Relaxed crystal structures

Tl2Ti4O9 (C2/m), relaxed in HSE06:
{"group": "C2/m", "cell": {"a": 20.101, "b": 3.758, "c": 12.052, "beta": 108.11}, "sites": [["Tl", "4i", 0.0037, 0, 0.3199], ["Tl", "4i", 0.0888, 0, 0.0767], ["Ti", "4i", 0.2549, 0, 0.8318], ["Ti", "4i", 0.2948, 0, 0.6044], ["Ti", "4i", 0.3317, 0, 0.3801], ["Ti", "4i", 0.3656, 0, 0.1426], ["O", "4i", 0.1606, 0, 0.8539], ["O", "4i", 0.1974, 0, 0.6406], ["O", "4i", 0.2323, 0, 0.4218], ["O", "4i", 0.2663, 0, 0.2006], ["O", "4i", 0.3139, 0, 0.9736], ["O", "4i", 0.3312, 0, 0.7602], ["O", "4i", 0.3673, 0, 0.5416], ["O", "4i", 0.4027, 0, 0.3231], ["O", "4i", 0.4484, 0, 0.1321]]}

Na2Te4O9 (P-1), relaxed in HSE06:
{"group": "P-1", "cell": {"a": 6.897, "b": 7.489, "c": 10.65, "alpha": 108.56, "beta": 91.28, "gamma": 109.1}, "sites": [["Na", "2i", 0.0141, 0.3259, 0.3662], ["Na", "2i", 0.4764, 0.7096, 0.484], ["Te", "2i", 0.0127, 0.7936, 0.9984], ["Te", "2i", 0.026, 0.8267, 0.3333], ["Te", "2i", 0.4559, 0.125, 0.7769], ["Te", "2i", 0.4695, 0.2869, 0.1963], ["O", "2i", 0.0399, 0.3276, 0.8524], ["O", "2i", 0.0331, 0.3713, 0.5952], ["O", "2i", 0.063, 0.9933, 0.8881], ["O", "2i", 0.2733, 0.3462, 0.0899], ["O", "2i", 0.2796, 0.1775, 0.661], ["O", "2i", 0.3297, 1.0037, 0.1217], ["O", "2i", 0.337, 0.8251, 0.3324], ["O", "2i", 0.3455, 0.8442, 0.696], ["O", "2i", 0.3588, 0.357, 0.3509]]}

Na2TeO4 (Pbcn), relaxed in HSE06:
{"group": "Pbcn", "cell": {"a": 5.75, "b": 12.231, "c": 5.194}, "sites": [["Na", "4c", 0, 0.3601, 0.25], ["Na", "4c", 0, 0.7736, 0.25], ["Te", "4c", 0, 0.0709, 0.25], ["O", "8d", 0.1769, 0.0497, 0.5712], ["O", "8d", 0.2014, 0.1725, 0.1133]]}
